Relaxed crystal structures

Cs2NaGaAs2 (Ibam), relaxed in HSEsol:
{"group": "Ibam", "cell": {"a": 6.89, "b": 16.141, "c": 6.604}, "sites": [["Cs", "8j", 0.2371, 0.1709, 0], ["Na", "4a", 0, 0, 0.25], ["Ga", "4b", 0.5, 0, 0.25], ["As", "8j", 0.1998, 0.4166, 0]]}

NaBeAs (P63/mmc), relaxed in HSEsol:
{"group": "P6_3/mmc", "cell": {"a": 3.793, "c": 8.849}, "sites": [["Na", "2a", 0, 0, 0], ["Be", "2c", "1/3", "2/3", 0.25], ["As", "2d", "1/3", "2/3", 0.75]]}

NaZnAs (P4/nmm), relaxed in HSEsol:
{"group": "P4/nmm", "origin": 2, "cell": {"a": 4.123, "c": 7.028}, "sites": [["Na", "2c", 0.25, 0.25, 0.647], ["Zn", "2a", 0.75, 0.25, 0], ["As", "2c", 0.25, 0.25, 0.2163]]}

NaBeAs (P4/nmm), relaxed in HSEsol:
{"group": "P4/nmm", "origin": 2, "cell": {"a": 3.867, "c": 6.801}, "sites": [["Na", "2c", 0.25, 0.25, 0.6493], ["Be", "2a", 0.75, 0.25, 0], ["As", "2c", 0.25, 0.25, 0.193]]}

CuBeAs (F-43m), relaxed in HSEsol:
{"group": "F-43m", "cell": {"a": 5.517}, "sites": [["Be", "4a", 0, 0, 0], ["Cu", "4b", 0.5, 0.5, 0.5], ["As", "4c", 0.25, 0.25, 0.25]]}

MgAgAs (F-43m), relaxed in HSEsol:
{"group": "F-43m", "cell": {"a": 6.236}, "sites": [["Mg", "4a", 0, 0, 0], ["Ag", "4b", 0.5, 0.5, 0.5], ["As", "4c", 0.25, 0.25, 0.25]]}

NaCuBe2As2 (P-3m1), relaxed in HSEsol:
{"group": "P-3m1", "cell": {"a": 3.81, "c": 7.402}, "sites": [["Na", "1a", 0, 0, 0], ["Cu", "1b", 0, 0, 0.5], ["Be", "2d", "1/3", "2/3", 0.6353], ["As", "2d", "1/3", "2/3", 0.2818]]}

Na2CuBe3As3 (Imm2), relaxed in HSEsol:
{"group": "Imm2", "cell": {"a": 3.827, "b": 3.909, "c": 19.3}, "sites": [["As", "2a", 0, 0, 0], ["As", "2a", 0, 0, 0.6506], ["As", "2a", 0, 0, 0.3672], ["Na", "2a", 0, 0, 0.2026], ["Na", "2a", 0, 0, 0.8076], ["Be", "2b", 0, 0.5, 0.9332], ["Be", "2b", 0, 0.5, 0.4347], ["Be", "2b", 0, 0.5, 0.0859], ["Cu", "2b", 0, 0.5, 0.5787]]}

Na2Be4SiAs2 (I4/mmm), relaxed in HSEsol:
{"group": "I4/mmm", "cell": {"a": 3.824, "c": 18.803}, "sites": [["Si", "2a", 0, 0, 0], ["Be", "8g", 0, 0.5, 0.0689], ["As", "4e", 0, 0, 0.3615], ["Na", "4e", 0, 0, 0.1954]]}

MgCuAs (P4/nmm), relaxed in HSEsol:
{"group": "P4/nmm", "origin": 2, "cell": {"a": 3.936, "c": 6.255}, "sites": [["Mg", "2c", 0.25, 0.25, 0.6766], ["Cu", "2a", 0.75, 0.25, 0], ["As", "2c", 0.25, 0.25, 0.2529]]}

NaBeAs (Pnma), relaxed in HSEsol:
{"group": "Pnma", "cell": {"a": 7.018, "b": 3.977, "c": 6.804}, "sites": [["Na", "4c", -0.0045, 0.25, 0.6728], ["Be", "4c", 0.1481, 0.25, 0.0781], ["As", "4c", 0.3067, 0.25, 0.3964]]}
